Relaxed point defects in HgZn3Te4 (Pmn21)

Each is one defect in a periodic cell, named by the atoms that it adds and removes. Nearby atoms may have rearranged, and its site needn't be the most stable one. Unless it was free, the lattice is the bulk crystal's, which may come from another functional.

Cu in place of one Hg atom (CuHg11Te48Zn36, charge -1), relaxed in r2SCAN+rVV10:
96
Lattice="8.721 7.551 -7.1916 -8.721 7.551 -7.1916 0 15.1021 7.1916" pbc="T T T"
Te -2.07 12.536 -11.78
Te 2.082 12.543 -11.777
Te 0.004 16.315 -11.796
Zn 0.004 13.884 -10.855
Zn 0.007 21.335 -10.82
Te -2.302 10.123 -8.18
Te 2.302 10.117 -8.176
Te -0.003 13.705 -8.207
Te -2.272 17.659 -8.214
Te 2.264 17.661 -8.21
Te -0.014 21.253 -8.179
Te -6.624 10.003 -8.108
Te 6.624 10.007 -8.106
Te -4.388 13.862 -7.955
Te 4.379 13.859 -7.954
Hg 0.001 8.808 -7.189
Zn -4.441 8.884 -7.237
Zn 4.445 8.885 -7.234
Zn -6.551 12.461 -7.242
Zn 6.544 12.466 -7.238
Zn -2.189 12.577 -7.24
Zn 2.177 12.572 -7.24
Hg -0.003 16.327 -7.18
Zn -4.361 16.403 -7.226
Zn 4.348 16.396 -7.227
Zn -2.201 20.102 -7.238
Zn 2.167 20.107 -7.238
Hg -0.002 23.896 -7.165
Te -2.085 4.963 -4.565
Te 2.095 4.96 -4.566
Te -4.371 8.951 -4.588
Te 4.373 8.951 -4.584
Te -6.632 12.507 -4.588
Te -2.084 12.531 -4.595
Te 2.095 12.534 -4.595
Te 6.642 12.507 -4.587
Te -4.361 16.499 -4.585
Te 4.369 16.5 -4.584
Te -2.088 20.08 -4.596
Te 2.098 20.081 -4.593
Te -4.364 24.066 -4.563
Te 4.378 24.068 -4.56
Te 0.005 8.767 -4.37
Te 0.005 16.315 -4.367
Te 0.011 23.872 -4.353
Zn -6.62 10.026 -3.671
Zn 6.624 10.023 -3.674
Zn 0.007 6.236 -3.611
Hg -4.361 6.322 -3.572
Hg 4.378 6.318 -3.575
Zn -2.185 10.078 -3.642
Zn 2.19 10.082 -3.638
Zn 0.006 13.787 -3.621
Hg -4.37 13.856 -3.576
Hg 4.386 13.858 -3.578
Zn -6.535 17.649 -3.614
Zn -2.174 17.633 -3.638
Zn 2.183 17.634 -3.635
Zn 6.556 17.641 -3.621
Zn 0.006 21.34 -3.617
Hg -4.354 21.427 -3.554
Hg 4.373 21.428 -3.555
Zn -2.172 25.199 -3.624
Zn 2.193 25.208 -3.621
Te -0.003 6.123 -0.975
Te -2.279 10.128 -0.994
Te 2.267 10.13 -0.991
Te -0.009 13.702 -0.986
Te -6.46 17.705 -0.977
Te -2.275 17.672 -1
Te 2.267 17.672 -0.995
Te 6.457 17.705 -0.984
Te -0.005 21.249 -0.976
Te -4.373 13.894 -0.761
Te 4.352 13.897 -0.765
Te 4.365 21.435 -0.751
Te -4.369 21.433 -0.749
Cu -0.002 1.233 -0.001
Hg -0.005 8.762 0.015
Zn -2.195 12.574 -0.013
Zn 2.173 12.577 -0.016
Hg -0.004 16.339 0.05
Zn -4.373 16.431 -0.008
Zn 4.369 16.432 -0.012
Zn -2.198 20.116 -0.013
Zn 2.187 20.122 -0.017
Zn -6.61 20.177 -0.039
Zn 6.606 20.177 -0.046
Te -2.065 12.543 2.626
Te 2.082 12.544 2.625
Te 0.013 8.768 2.829
Te 0.005 16.32 2.842
Zn 0.011 13.812 3.678
Zn -2.16 17.635 3.665
Zn 2.174 17.628 3.661
Te -0.002 13.907 6.288

Cu in place of one Hg atom (CuHg11Te48Zn36, atomic moments summing to 0.7 μB), relaxed in r2SCAN+rVV10:
96
Lattice="8.721 7.551 -7.1916 -8.721 7.551 -7.1916 0 15.1021 7.1916" pbc="T T T"
Te -2.065 12.535 -11.778
Te 2.084 12.539 -11.776
Te 0.003 16.318 -11.798
Zn 0.01 13.884 -10.848
Zn 0.009 21.342 -10.816
Te -2.314 10.122 -8.183
Te 2.314 10.116 -8.178
Te -0.004 13.702 -8.204
Te -2.274 17.656 -8.209
Te 2.26 17.661 -8.208
Te -0.014 21.25 -8.18
Te -6.63 10.019 -8.115
Te 6.629 10.036 -8.112
Te -4.391 13.859 -7.96
Te 4.376 13.861 -7.958
Hg -0.001 8.801 -7.191
Zn -4.44 8.859 -7.213
Zn 4.443 8.861 -7.213
Zn -6.566 12.489 -7.23
Zn 6.551 12.504 -7.224
Zn -2.192 12.575 -7.234
Zn 2.178 12.569 -7.235
Hg -0.005 16.331 -7.174
Zn -4.371 16.402 -7.227
Zn 4.349 16.399 -7.228
Zn -2.203 20.105 -7.244
Zn 2.168 20.111 -7.241
Hg -0.002 23.89 -7.172
Te -2.08 4.967 -4.576
Te 2.096 4.964 -4.575
Te -4.374 8.952 -4.577
Te 4.381 8.952 -4.578
Te -6.628 12.517 -4.584
Te -2.085 12.534 -4.596
Te 2.096 12.537 -4.595
Te 6.639 12.52 -4.583
Te -4.358 16.501 -4.59
Te 4.37 16.505 -4.589
Te -2.081 20.078 -4.604
Te 2.095 20.078 -4.599
Te -4.364 24.063 -4.564
Te 4.384 24.063 -4.564
Te 0.007 8.771 -4.379
Te 0.006 16.315 -4.368
Te 0.015 23.873 -4.357
Zn -6.612 10.049 -3.66
Zn 6.618 10.05 -3.661
Zn 0.01 6.246 -3.616
Hg -4.354 6.32 -3.573
Hg 4.377 6.319 -3.577
Zn -2.179 10.088 -3.639
Zn 2.191 10.093 -3.639
Zn 0.007 13.79 -3.62
Hg -4.359 13.868 -3.571
Hg 4.377 13.871 -3.575
Zn -6.531 17.647 -3.62
Zn -2.172 17.633 -3.643
Zn 2.184 17.633 -3.64
Zn 6.557 17.64 -3.628
Zn 0.009 21.341 -3.623
Hg -4.349 21.415 -3.575
Hg 4.37 21.416 -3.576
Zn -2.167 25.195 -3.631
Zn 2.198 25.205 -3.626
Te -0.002 6.153 -0.98
Te -2.282 10.131 -0.998
Te 2.267 10.135 -0.998
Te -0.008 13.698 -0.99
Te -6.46 17.701 -0.98
Te -2.275 17.674 -1.005
Te 2.272 17.679 -1.001
Te 6.46 17.707 -0.987
Te -0.002 21.253 -0.983
Te -4.373 13.894 -0.763
Te 4.354 13.9 -0.767
Te -4.371 21.431 -0.762
Te 4.374 21.434 -0.764
Cu -0.007 1.228 -0.014
Hg -0.006 8.788 0.021
Zn -2.194 12.577 -0.022
Zn 2.176 12.578 -0.025
Hg -0.001 16.337 0.02
Zn -4.369 16.427 -0.014
Zn 4.367 16.431 -0.015
Zn -2.195 20.113 -0.022
Zn 2.188 20.12 -0.025
Zn -6.598 20.161 -0.034
Zn 6.6 20.167 -0.037
Te -2.062 12.541 2.618
Te 2.083 12.54 2.616
Te 0.015 8.77 2.828
Te 0.005 16.323 2.817
Zn -2.156 17.638 3.643
Zn 2.169 17.629 3.637
Zn 0.015 13.813 3.655
Te 0.007 13.899 6.274

Bi in place of one Te atom (BiHg6Te23Zn18, charge -1), loosely relaxed in r2SCAN+rVV10:
48
Lattice="0 7.551 -7.1916 8.721 0 -7.1916 -8.721 -7.551 -7.1916" pbc="T T T"
Te 0.014 1.257 -18.745
Zn 0.005 -1.284 -17.997
Zn 2.2 2.57 -18.013
Te -0.027 -1.382 -15.369
Te 2.336 2.531 -15.382
Te -4.379 -1.249 -15.141
Hg -0.018 -6.312 -14.367
Zn -2.211 -2.552 -14.426
Zn 2.153 -2.534 -14.44
Zn -4.372 1.277 -14.392
Hg 0.005 1.308 -14.388
Zn 4.403 1.277 -14.409
Zn 6.532 5.029 -14.431
Te -4.369 -6.137 -11.778
Te -2.069 -2.557 -11.815
Te -6.628 -2.537 -11.78
Te 2.093 -2.539 -11.821
Te -4.345 1.407 -11.765
Te 4.352 1.398 -11.773
Te 2.102 5.005 -11.772
Te 6.648 4.999 -11.784
Te 0.013 1.286 -11.589
Zn -6.553 -5 -10.821
Zn -2.184 -4.997 -10.832
Zn 0.014 -1.246 -10.845
Zn 6.54 2.537 -10.831
Zn -2.167 2.563 -10.78
Zn 2.193 2.565 -10.781
Hg 4.367 6.312 -10.752
Hg -4.322 -1.25 -10.749
Hg 4.368 -1.254 -10.737
Te -6.444 -4.999 -8.184
Te -2.32 -5.014 -8.202
Bi -0.005 -1.568 -8.249
Te -2.245 2.584 -8.162
Te 2.223 2.562 -8.159
Te 6.427 2.558 -8.195
Te 0.004 6.157 -8.196
Te -4.376 -1.263 -7.951
Te 4.37 -1.218 -7.94
Zn -2.204 -2.552 -7.211
Zn 2.191 -2.544 -7.22
Hg -0.04 0.962 -7.228
Zn 4.311 1.324 -7.221
Zn 2.158 5.001 -7.23
Te -2.081 -2.555 -4.569
Te 0.002 1.278 -4.375
Zn 0.014 -1.254 -3.648

Bi in place of one Te atom (BiHg12Te47Zn36, charge +1), relaxed in r2SCAN+rVV10:
96
Lattice="8.721 7.551 -7.1916 -8.721 7.551 -7.1916 0 15.1021 7.1916" pbc="T T T"
Te 2.104 12.452 -11.752
Te -2.111 12.468 -11.749
Bi -0.012 16.243 -11.348
Zn -0.002 21.255 -10.767
Zn 0.004 13.618 -10.726
Te -6.505 10.014 -8.156
Te 6.478 10.019 -8.157
Te -2.276 10.054 -8.151
Te 2.262 10.061 -8.145
Te -0.018 13.616 -8.096
Te -2.326 17.619 -8.104
Te 2.308 17.615 -8.108
Te -0.004 21.167 -8.136
Te -4.39 13.796 -7.919
Te 4.357 13.8 -7.917
Zn -4.393 8.815 -7.202
Zn 4.377 8.81 -7.196
Zn -6.561 12.443 -7.196
Zn 6.526 12.446 -7.195
Zn -2.218 12.483 -7.164
Zn 2.182 12.496 -7.159
Hg -0.01 16.301 -7.168
Zn -2.191 20.068 -7.153
Zn 2.185 20.066 -7.155
Hg -0.003 8.714 -7.134
Zn -4.397 16.312 -7.142
Zn 4.38 16.316 -7.143
Hg -0.004 23.804 -7.137
Te -2.094 4.897 -4.554
Te 2.073 4.899 -4.555
Te -4.331 8.877 -4.561
Te 4.315 8.884 -4.555
Te -6.642 12.433 -4.554
Te 6.633 12.44 -4.555
Te -4.361 23.985 -4.553
Te 4.354 23.981 -4.552
Te -2.095 12.463 -4.537
Te 2.088 12.467 -4.533
Te -4.371 16.424 -4.518
Te 4.361 16.421 -4.518
Te -2.091 20.017 -4.528
Te 2.091 20.015 -4.528
Te -0.007 8.682 -4.325
Te -0.005 16.256 -4.347
Te -0.003 23.8 -4.329
Zn -0.011 6.152 -3.563
Zn -2.161 10.022 -3.575
Zn 2.146 10.028 -3.572
Zn -0.002 13.744 -3.581
Zn -6.559 17.557 -3.572
Zn -2.174 17.563 -3.579
Zn 2.167 17.562 -3.579
Zn 6.549 17.557 -3.576
Zn 0.004 21.268 -3.561
Zn -2.179 25.105 -3.589
Zn 2.176 25.099 -3.584
Hg -4.347 6.25 -3.535
Hg 4.324 6.256 -3.54
Zn -6.462 10.012 -3.54
Zn 6.453 10.023 -3.54
Hg -4.383 13.79 -3.534
Hg 4.381 13.787 -3.532
Hg -4.374 21.355 -3.525
Hg 4.37 21.358 -3.521
Te -0.006 13.632 -0.957
Te -2.274 17.606 -0.951
Te 2.265 17.607 -0.951
Te -0.018 6.064 -0.937
Te -2.28 10.052 -0.948
Te 2.26 10.051 -0.946
Te -6.459 17.613 -0.944
Te 6.451 17.611 -0.946
Te -0.005 21.185 -0.939
Te -4.367 13.821 -0.731
Te 4.359 13.823 -0.73
Te -4.365 21.376 -0.726
Te 4.357 21.373 -0.724
Zn -2.186 12.503 0.003
Zn 2.18 12.504 0.001
Zn -4.366 16.355 0.01
Zn 4.362 16.357 0.009
Zn -6.559 20.076 -0.017
Zn -2.193 20.056 0.005
Zn 2.183 20.056 0.003
Zn 6.559 20.075 -0.017
Hg -0.008 8.697 0.051
Hg -0.004 16.263 0.063
Hg -0.018 1.121 0.296
Te -2.1 12.448 2.632
Te 2.095 12.448 2.631
Te -0.003 8.682 2.862
Te -0.007 16.242 2.856
Zn -0.002 13.704 3.583
Zn -2.189 17.556 3.608
Zn 2.175 17.555 3.605
Te -0.003 13.657 6.203

Bi in place of one Te atom (BiHg12Te47Zn36, atomic moments summing to 0.7 μB), relaxed in r2SCAN+rVV10:
96
Lattice="8.721 7.551 -7.1916 -8.721 7.551 -7.1916 0 15.1021 7.1916" pbc="T T T"
Te -2.126 12.481 -11.76
Te 2.09 12.529 -11.755
Bi -0.01 16.309 -11.351
Zn 0.011 21.286 -10.785
Zn -0.041 13.643 -10.732
Te -6.503 10.066 -8.163
Te -2.275 10.097 -8.157
Te 2.265 10.091 -8.158
Te 6.498 10.07 -8.17
Te -0.005 13.668 -8.112
Te -2.312 17.654 -8.11
Te 2.31 17.66 -8.111
Te -0.01 21.203 -8.147
Te 4.367 13.843 -7.924
Te -4.377 13.851 -7.924
Zn -4.397 8.857 -7.219
Zn 4.397 8.854 -7.23
Zn -6.537 12.495 -7.205
Zn -2.205 12.539 -7.181
Zn 2.196 12.528 -7.182
Zn 6.54 12.498 -7.206
Hg 0.008 16.348 -7.169
Zn -4.385 16.372 -7.154
Zn 4.377 16.361 -7.164
Zn -2.198 20.103 -7.166
Zn 2.18 20.102 -7.166
Hg -0.008 8.752 -7.134
Hg -0.005 23.838 -7.146
Te 2.079 4.949 -4.565
Te -2.096 4.952 -4.561
Te -4.326 8.935 -4.576
Te 4.294 8.914 -4.586
Te -6.622 12.479 -4.561
Te 6.646 12.456 -4.561
Te -4.375 24.007 -4.56
Te 4.347 24.031 -4.555
Te -2.087 12.515 -4.547
Te 2.094 12.505 -4.548
Te -4.369 16.486 -4.525
Te 4.367 16.468 -4.534
Te -2.09 20.071 -4.535
Te 2.091 20.067 -4.535
Te -0.014 8.731 -4.329
Te -0.001 16.299 -4.348
Te -0.001 23.856 -4.336
Zn -0.007 6.209 -3.581
Zn -6.487 10.032 -3.565
Zn 6.424 10.016 -3.555
Zn -2.17 10.068 -3.6
Zn 2.145 10.054 -3.598
Hg -4.383 13.846 -3.554
Zn 0.004 13.778 -3.588
Hg 4.393 13.828 -3.556
Zn -6.561 17.61 -3.585
Zn -2.17 17.618 -3.59
Zn 2.169 17.613 -3.594
Zn 6.552 17.612 -3.594
Zn 0.002 21.331 -3.57
Zn -2.198 25.132 -3.596
Zn 2.174 25.177 -3.596
Hg -4.348 6.321 -3.543
Hg 4.338 6.3 -3.54
Hg -4.376 21.388 -3.517
Hg 4.372 21.403 -3.527
Te -0.002 6.103 -0.951
Te -2.273 10.079 -0.963
Te 2.259 10.08 -0.962
Te -0.013 13.668 -0.958
Te -6.455 17.638 -0.952
Te -2.279 17.638 -0.958
Te 2.265 17.628 -0.961
Te 6.444 17.63 -0.961
Te -0.008 21.214 -0.943
Te 4.347 13.842 -0.745
Te -4.369 13.85 -0.744
Te -4.381 21.406 -0.722
Te 4.364 21.402 -0.726
Zn -2.196 12.524 -0.012
Zn 2.168 12.525 -0.009
Zn -4.365 16.368 0.006
Zn 4.355 16.364 0.002
Zn -6.576 20.093 -0.015
Zn -2.203 20.085 -0.004
Zn 2.185 20.075 -0.008
Zn 6.561 20.081 -0.022
Hg -0.007 8.729 0.05
Hg -0.009 16.297 0.071
Hg -0.007 1.14 0.29
Te -2.092 12.501 2.623
Te 2.089 12.495 2.624
Te -0.003 8.718 2.862
Te -0.004 16.296 2.861
Zn 0.003 13.762 3.587
Zn -2.19 17.619 3.596
Zn 2.18 17.619 3.604
Te -0.009 13.684 6.206

Sn in place of one Te atom (Hg6SnTe23Zn18, charge +2), relaxed in r2SCAN+rVV10:
48
Lattice="0 7.551 -7.1916 8.721 0 -7.1916 -8.721 -7.551 -7.1916" pbc="T T T"
Hg -0.037 1.249 -18.03
Zn -0.01 -1.591 -17.886
Zn 2.5 2.695 -17.876
Te -0.013 -1.429 -15.315
Te 2.268 2.538 -15.319
Te -4.369 -1.275 -15.152
Zn -2.222 -2.62 -14.455
Zn 2.188 -2.607 -14.466
Zn 6.526 5.034 -14.452
Zn -4.429 1.245 -14.401
Zn 4.383 1.271 -14.392
Hg -0.045 1.241 -14.323
Sn 0.012 -6.306 -14.043
Te -4.377 -6.153 -11.845
Te -2.014 -2.607 -11.823
Te 2.092 -2.591 -11.831
Te -6.601 -2.469 -11.833
Te -4.345 1.306 -11.773
Te 4.365 1.408 -11.779
Te 2.064 5.015 -11.807
Te 6.587 5.055 -11.809
Te 0.021 1.232 -11.545
Zn -6.566 -4.968 -10.946
Zn 6.575 2.554 -10.924
Zn 0.038 -1.303 -10.812
Hg 4.392 -1.228 -10.786
Zn -2.163 2.532 -10.839
Zn 2.193 2.572 -10.845
Zn -2.503 -4.846 -10.67
Hg -4.272 -1.319 -10.707
Hg 4.284 6.331 -10.74
Te -6.494 -5.052 -8.284
Te 6.502 2.489 -8.272
Te -0.017 -1.424 -8.209
Te -2.297 2.586 -8.214
Te 2.27 2.568 -8.222
Te -0.022 6.219 -8.242
Te -2.337 -4.985 -8.115
Te 4.33 -1.252 -7.987
Te -4.362 -1.265 -7.941
Hg -0.036 1.229 -7.281
Zn 4.351 1.282 -7.299
Zn 2.122 5.006 -7.288
Zn -2.176 -2.51 -7.183
Zn 2.14 -2.517 -7.231
Te -2.071 -2.569 -4.578
Te 0.009 1.27 -4.477
Zn 0.002 -1.23 -3.697

Sn in place of one Te atom (Hg6SnTe23Zn18, charge +4), relaxed in r2SCAN+rVV10:
48
Lattice="0 7.551 -7.1916 8.721 0 -7.1916 -8.721 -7.551 -7.1916" pbc="T T T"
Zn -0.07 -1.929 -17.782
Zn 2.684 2.913 -17.793
Te -0.083 -1.358 -15.311
Te 2.256 2.607 -15.307
Hg -0.225 -6.196 -15.184
Te -4.491 -1.165 -15.023
Zn 4.304 1.322 -14.362
Zn -4.223 1.468 -14.377
Zn 6.414 5.006 -14.382
Zn -2.235 -2.467 -14.312
Zn 2.088 -2.462 -14.349
Hg 0.037 1.271 -14.298
Sn -6.703 0.074 -13.217
Te -4.403 -6.214 -11.778
Te 2.009 -2.491 -11.751
Te 4.286 1.399 -11.762
Te 6.491 5.07 -11.752
Te -6.578 -2.601 -11.704
Te -2.035 -2.507 -11.735
Te -4.274 1.384 -11.708
Te 2.015 4.998 -11.734
Te -0.002 1.232 -11.542
Zn 6.392 2.603 -10.855
Zn -6.575 -5.188 -10.821
Zn 2.145 2.55 -10.819
Hg 4.324 -1.189 -10.715
Zn -2.023 2.627 -10.715
Hg 4.193 6.298 -10.657
Zn -2.73 -4.685 -10.643
Zn 0.001 -1.231 -10.643
Hg -4.237 -1.272 -10.547
Te -6.421 -4.915 -8.171
Te -2.196 -4.915 -8.165
Te 2.183 2.457 -8.188
Te 6.185 2.721 -8.201
Te -0.067 6.092 -8.163
Te -0.045 -1.378 -8.071
Te -2.329 2.574 -8.131
Te 4.301 -1.233 -7.932
Te -4.423 -1.225 -7.831
Zn 2.132 -2.49 -7.153
Zn 4.257 1.253 -7.202
Zn 2.07 4.798 -7.216
Zn -2.227 -2.485 -7.141
Hg -0.121 1.237 -7.111
Te -2.159 -2.537 -4.533
Te -0.116 1.279 -4.303
Zn -0.062 -1.289 -3.66

Sn in place of one Te atom (Hg6SnTe23Zn18, charge +3, atomic moments summing to 0.5 μB), relaxed in r2SCAN+rVV10:
48
Lattice="0 7.551 -7.1916 8.721 0 -7.1916 -8.721 -7.551 -7.1916" pbc="T T T"
Sn 1.491 0.345 -19.414
Zn 0.003 -1.61 -17.855
Zn 2.531 2.828 -17.801
Te -0.008 -1.345 -15.327
Te 2.218 2.584 -15.295
Te -4.407 -1.206 -15.095
Hg -0.195 -6.335 -14.971
Zn 2.134 -2.514 -14.385
Zn -2.207 -2.449 -14.438
Zn -4.415 1.32 -14.402
Zn 4.306 1.315 -14.394
Zn 6.46 5.014 -14.406
Hg -0.079 1.289 -14.311
Te -4.434 -6.197 -11.812
Te -6.531 -2.564 -11.792
Te -1.95 -2.598 -11.819
Te 2.074 -2.505 -11.773
Te 4.306 1.441 -11.779
Te 2.04 5.022 -11.762
Te 6.591 5.094 -11.778
Te -4.36 1.312 -11.741
Te -0.037 1.235 -11.542
Zn -6.583 -5.177 -10.752
Zn 2.143 2.569 -10.835
Zn 6.458 2.627 -10.839
Zn -2.655 -4.766 -10.671
Zn 0.022 -1.254 -10.694
Hg 4.37 -1.15 -10.739
Zn -2.069 2.648 -10.712
Hg 4.274 6.26 -10.669
Hg -4.135 -1.388 -10.609
Te 2.177 2.53 -8.205
Te 6.264 2.664 -8.193
Te -0.034 6.052 -8.18
Te -6.493 -4.956 -8.145
Te -2.336 -4.951 -8.145
Te -0.044 -1.397 -8.115
Te -2.336 2.571 -8.136
Te 4.317 -1.24 -7.958
Te -4.402 -1.229 -7.883
Zn 4.223 1.265 -7.257
Zn 2.182 4.949 -7.27
Zn -2.221 -2.505 -7.17
Zn 2.142 -2.495 -7.187
Hg -0.089 1.231 -7.145
Te -2.135 -2.536 -4.564
Te -0.094 1.28 -4.343
Zn -0.041 -1.267 -3.634

Sn in place of one Te atom (Hg6SnTe23Zn18, charge -2), loosely relaxed in r2SCAN+rVV10:
48
Lattice="0 7.551 -7.1916 8.721 0 -7.1916 -8.721 -7.551 -7.1916" pbc="T T T"
Te 0.022 1.263 -18.745
Zn 0.004 -1.281 -17.988
Zn 2.215 2.587 -18.006
Te -0.035 -1.366 -15.364
Te 2.358 2.534 -15.381
Te -4.38 -1.256 -15.135
Hg -0.017 -6.31 -14.371
Zn -2.213 -2.554 -14.424
Zn 2.146 -2.528 -14.44
Zn -4.371 1.261 -14.378
Zn 4.416 1.261 -14.431
Hg 0.011 1.363 -14.395
Zn 6.531 5.033 -14.43
Te -4.371 -6.132 -11.783
Te -2.056 -2.559 -11.826
Te -6.623 -2.526 -11.773
Te 2.083 -2.53 -11.832
Te -4.337 1.402 -11.758
Te 4.348 1.396 -11.783
Te 2.102 5.012 -11.794
Te 6.642 5.009 -11.774
Te 0.011 1.289 -11.602
Zn -6.553 -4.992 -10.81
Zn -2.187 -4.994 -10.831
Zn 0.014 -1.235 -10.756
Zn 6.538 2.534 -10.832
Zn -2.159 2.579 -10.765
Zn 2.188 2.579 -10.782
Hg -4.294 -1.258 -10.735
Hg 4.369 -1.27 -10.722
Hg 4.34 6.315 -10.748
Sn -0.009 -1.628 -8.276
Te -6.438 -4.999 -8.174
Te -2.343 -5.032 -8.209
Te -2.234 2.594 -8.153
Te 2.2 2.56 -8.161
Te 6.425 2.56 -8.192
Te 0.014 6.156 -8.19
Te -4.375 -1.285 -7.947
Te 4.377 -1.208 -7.921
Zn -2.131 -2.522 -7.263
Zn 2.122 -2.485 -7.271
Hg -0.066 0.792 -7.239
Zn 4.293 1.337 -7.232
Zn 2.166 4.985 -7.23
Te -2.084 -2.55 -4.583
Te 0.008 1.294 -4.357
Zn 0.013 -1.25 -3.653

Sn in place of one Te atom (Hg6SnTe23Zn18, charge +1, atomic moments summing to 0.6 μB), relaxed in r2SCAN+rVV10:
48
Lattice="0 7.551 -7.1916 8.721 0 -7.1916 -8.721 -7.551 -7.1916" pbc="T T T"
Te 0.005 1.097 -18.798
Zn 0.035 -1.452 -18.125
Zn 2.161 2.27 -17.902
Te 0.03 -1.365 -15.493
Te 2.29 2.586 -15.329
Te -4.273 -1.282 -15.095
Zn 2.168 -2.594 -14.661
Zn -4.326 1.264 -14.468
Zn 6.492 4.975 -14.482
Hg 0.017 -6.36 -14.434
Zn -2.058 -2.554 -14.422
Hg 0.01 1.233 -14.355
Zn 4.341 1.285 -14.359
Sn 1.555 -2.986 -12.088
Te -4.246 -6.12 -11.782
Te -6.526 -2.622 -11.838
Te -1.505 -2.553 -11.785
Te -4.318 1.428 -11.815
Te 6.599 4.919 -11.837
Te 4.335 1.33 -11.737
Te 2.07 5.107 -11.703
Te 0.027 1.409 -11.551
Zn -6.492 -5.099 -10.899
Zn -2.06 -4.991 -10.8
Zn 6.539 2.491 -10.795
Zn -2.19 2.681 -10.806
Zn 2.259 2.661 -10.834
Hg -4.44 -1.129 -10.697
Hg 3.177 -1.139 -10.713
Hg 4.439 6.347 -10.711
Zn 0.273 -0.937 -10.491
Te -6.409 -5.081 -8.277
Te -2.242 -4.969 -8.172
Te -2.289 2.512 -8.186
Te 2.312 2.541 -8.191
Te 6.468 2.554 -8.166
Te -0.008 6.093 -8.19
Te 4.337 -1.233 -8.053
Te 0.008 -1.382 -7.978
Te -4.329 -1.268 -7.923
Zn 2.205 4.997 -7.286
Zn 4.379 1.258 -7.211
Zn 2.242 -2.486 -7.115
Hg 0.012 1.329 -7.118
Zn -2.176 -2.588 -7.041
Te -2.432 -2.426 -4.446
Te 0.001 1.222 -4.336
Zn -0.168 -1.343 -3.641

Sn in place of one Te atom (Hg12SnTe47Zn36), relaxed in r2SCAN+rVV10:
96
Lattice="8.721 7.551 -7.1916 -8.721 7.551 -7.1916 0 15.1021 7.1916" pbc="T T T"
Te -2.151 12.502 -11.756
Te 2.092 12.521 -11.737
Te -0.036 16.148 -11.504
Zn -0.051 13.659 -10.759
Zn 0.245 21.707 -10.527
Te 2.293 10.126 -8.161
Te -6.469 10.156 -8.225
Te -2.261 17.658 -8.162
Te 6.488 10.133 -8.146
Te -2.315 10.153 -8.148
Te -0.025 13.662 -8.119
Te 2.264 17.656 -8.084
Te 0.03 21.29 -7.994
Te -4.377 13.89 -7.947
Te 4.402 13.859 -7.895
Hg -0.023 8.806 -7.252
Zn -6.626 12.664 -7.308
Zn -4.411 8.897 -7.18
Zn 4.388 8.885 -7.197
Zn 2.197 12.572 -7.22
Zn 6.638 12.587 -7.216
Zn -4.38 16.413 -7.196
Zn 4.384 16.398 -7.21
Zn -2.169 20.076 -7.18
Zn -2.203 12.57 -7.078
Hg -0.004 16.303 -7.12
Zn 2.25 20.125 -7.127
Hg 0.021 23.984 -7.084
Sn -7.128 12.152 -4.842
Te -2.11 5.003 -4.594
Te 2.091 5.032 -4.582
Te 4.399 9.052 -4.562
Te 2.058 12.534 -4.579
Te 7.157 12.546 -4.574
Te -4.38 16.497 -4.564
Te 4.418 16.513 -4.571
Te -2.106 20.061 -4.551
Te -4.368 24.059 -4.582
Te 4.36 24.072 -4.566
Te -4.432 8.982 -4.536
Te -2.403 12.68 -4.475
Te 2.099 20.049 -4.506
Te -0.042 8.868 -4.433
Te -0.004 16.301 -4.323
Te -0.01 23.873 -4.293
Zn -0.027 6.347 -3.751
Zn -2.231 10.201 -3.681
Zn -6.484 17.776 -3.655
Zn 2.158 10.084 -3.618
Zn 6.643 10.09 -3.601
Zn -0.149 13.745 -3.643
Zn -2.184 17.609 -3.587
Zn 2.192 17.586 -3.578
Zn 6.54 17.74 -3.594
Zn -0.005 21.317 -3.598
Zn -2.205 25.179 -3.588
Zn 2.184 25.179 -3.596
Hg -4.359 6.352 -3.538
Hg 4.353 6.405 -3.545
Zn -6.67 10.017 -3.496
Hg 4.247 13.933 -3.52
Hg -5.594 14.082 -3.502
Hg -4.347 21.451 -3.531
Hg 4.337 21.462 -3.53
Te -0.034 6.235 -1.136
Te -2.283 10.124 -1.015
Te 2.267 10.128 -0.989
Te -0.007 13.684 -0.995
Te -6.444 17.702 -1
Te -2.295 17.667 -0.964
Te 2.271 17.659 -0.952
Te 6.453 17.686 -0.97
Te -0.002 21.241 -0.964
Te -4.389 13.891 -0.837
Te 4.396 13.857 -0.747
Te -4.375 21.463 -0.736
Te 4.371 21.457 -0.734
Zn -2.203 12.563 -0.061
Hg -0.021 8.791 -0.008
Zn 2.177 12.566 -0.035
Hg -0.03 16.309 0.032
Zn -4.394 16.385 -0.013
Zn 4.377 16.405 -0.017
Zn -6.542 20.128 0.01
Zn -2.204 20.123 -0.029
Zn 2.201 20.127 -0.011
Zn 6.538 20.128 0.003
Hg 0.055 1.228 0.076
Te -2.121 12.598 2.588
Te 2.083 12.642 2.592
Te 0.018 8.948 2.807
Te -0.025 16.357 2.831
Zn 2.16 17.661 3.536
Zn -0.028 13.836 3.587
Zn -2.188 17.679 3.6
Te -0.005 13.697 6.219
